Relaxed surfaces of NiRhO3 (R3c)

Miller indices refer to the conventional cell with roughly a = 5.0 Å, c = 13.5 Å. A slab's termination, or an adsorbate's site, needn't be the most stable one. Unless it was free, the lattice is the bulk crystal's, which may come from another functional.

A (01-12) slab (6 Ni, 18 O and 6 Rh atoms, net moment 6 μB), relaxed in RPBE with the first 16 atoms held:
30
Lattice="5.0886 0 0 0 5.4597 0 0 0 24.0241" pbc="T T F"
O 1.727 2.428 5.971
O 0.818 5.158 5.971
Ni 2.454 0.612 6.322
Ni 0.091 3.342 6.322
O 4.089 1.798 6.881
O 3.544 4.528 6.881
Rh 0.003 0.188 7.728
Rh 2.541 2.918 7.728
O 1.784 1.083 8.226
O 0.76 3.813 8.226
O 4.277 0.149 9.634
O 3.356 2.879 9.634
Ni 2.544 1.024 10.01
Ni 0 3.754 10.01
O 1 2.196 10.704
O 1.545 4.926 10.704
Rh 5.076 0.593 11.469
Rh 2.557 3.323 11.469
O 3.284 1.444 11.904
O 4.349 4.173 11.904
O 0.81 0.485 13.314
O 1.734 3.215 13.314
Ni 2.575 1.412 13.75
Ni 5.058 4.142 13.75
O 4.119 2.616 14.47
O 3.514 5.346 14.47
Rh 0.083 0.987 15.125
Rh 2.462 3.717 15.125
O 1.814 1.855 15.538
O 0.731 4.585 15.538

A (01-12) slab with H2O added as an adsorbate (2 H, 12 Ni, 37 O and 12 Rh atoms, net moment 12 μB), relaxed in RPBE with the first 32 atoms held:
63
Lattice="5.0886 5.4597 0 -5.0886 5.4597 0 0 0 24.0241" pbc="T T F"
O 1.727 2.428 5.971
O -4.271 5.158 5.971
O 0.818 5.158 5.971
O 1.727 7.888 5.971
Ni 0.091 3.342 6.322
Ni -2.635 6.072 6.322
Ni 2.454 6.072 6.322
Ni 0.091 8.801 6.322
O -0.999 1.798 6.881
O -1.545 4.528 6.881
O 3.544 4.528 6.881
O -0.999 7.257 6.881
Rh 0.003 0.188 7.728
Rh -2.548 2.918 7.728
Rh 2.541 2.918 7.728
Rh 0.003 5.648 7.728
O 0.76 3.813 8.226
O -3.305 6.543 8.226
O 1.784 6.543 8.226
O 0.76 9.273 8.226
O -1.732 2.879 9.634
O -0.812 5.609 9.634
O 4.277 5.609 9.634
O -1.732 8.339 9.634
Ni 0 3.754 10.01
Ni -2.544 6.484 10.01
Ni 2.544 6.484 10.01
Ni 0 9.214 10.01
O 1 2.196 10.704
O -3.544 4.926 10.704
O 1.545 4.926 10.704
O 1 7.656 10.704
Rh -0.014 0.593 11.471
Rh -2.53 3.323 11.47
Rh 2.554 3.321 11.469
Rh -0.003 6.049 11.466
O -0.733 4.175 11.902
O -1.806 6.897 11.887
O 3.281 6.904 11.905
O -0.74 9.633 11.898
O 1.722 3.214 13.31
O -4.28 5.945 13.324
O 0.818 5.956 13.339
O 1.731 8.672 13.313
Ni -0.028 4.145 13.746
Ni -2.524 6.864 13.732
Ni 2.559 6.874 13.749
Ni -0.03 9.597 13.741
O -1.581 5.327 14.444
O 3.505 5.353 14.445
O -0.988 8.075 14.434
O -0.979 2.609 14.463
Rh 0.07 0.977 15.132
Rh -2.633 3.704 15.124
Rh 2.458 3.737 15.107
Rh 0.038 6.438 15.135
O 0.71 4.571 15.532
O 1.803 7.302 15.538
O -3.269 7.324 15.587
O 0.72 10.033 15.551
H -1.888 6.934 16.723
O -0.966 6.742 17.067
H -0.642 7.581 17.438

A (01-12) slab with NH3 added as an adsorbate (3 H, 1 N, 12 Ni, 36 O and 12 Rh atoms, net moment 12 μB), relaxed in RPBE with the first 32 atoms held:
64
Lattice="5.0886 5.4597 0 -5.0886 5.4597 0 0 0 24.0241" pbc="T T F"
O 1.727 2.428 5.971
O -4.271 5.158 5.971
O 0.818 5.158 5.971
O 1.727 7.888 5.971
Ni 0.091 3.342 6.322
Ni -2.635 6.072 6.322
Ni 2.454 6.072 6.322
Ni 0.091 8.801 6.322
O -0.999 1.798 6.881
O -1.545 4.528 6.881
O 3.544 4.528 6.881
O -0.999 7.257 6.881
Rh 0.003 0.188 7.728
Rh -2.548 2.918 7.728
Rh 2.541 2.918 7.728
Rh 0.003 5.648 7.728
O 0.76 3.813 8.226
O -3.305 6.543 8.226
O 1.784 6.543 8.226
O 0.76 9.273 8.226
O -1.732 2.879 9.634
O -0.812 5.609 9.634
O 4.277 5.609 9.634
O -1.732 8.339 9.634
Ni 0 3.754 10.01
Ni -2.544 6.484 10.01
Ni 2.544 6.484 10.01
Ni 0 9.214 10.01
O 1 2.196 10.704
O -3.544 4.926 10.704
O 1.545 4.926 10.704
O 1 7.656 10.704
Rh -0.001 0.588 11.464
Rh -2.533 3.321 11.471
Rh 2.558 3.323 11.471
Rh -0.013 6.052 11.471
O -0.739 4.173 11.899
O -1.808 6.902 11.902
O 3.286 6.898 11.893
O -0.733 9.636 11.903
O 1.727 3.212 13.31
O 0.813 5.945 13.32
O -4.28 5.956 13.331
O 1.722 8.679 13.311
Ni -0.029 4.138 13.746
Ni -2.532 6.866 13.745
Ni 2.569 6.866 13.742
Ni -0.024 9.62 13.753
O -0.987 2.616 14.45
O -1.579 5.348 14.451
O 3.513 5.336 14.467
O -0.975 8.076 14.453
Rh -2.63 3.73 15.112
Rh 2.461 3.708 15.119
Rh 0.07 6.447 15.123
Rh 0.054 0.991 15.165
O -3.266 7.305 15.541
O 0.728 4.584 15.56
O 1.8 7.333 15.582
O 0.717 10.037 15.556
H 3.371 6.919 16.988
N -0.703 1.322 17.109
H -0.294 2.158 17.531
H 4.556 5.984 17.724
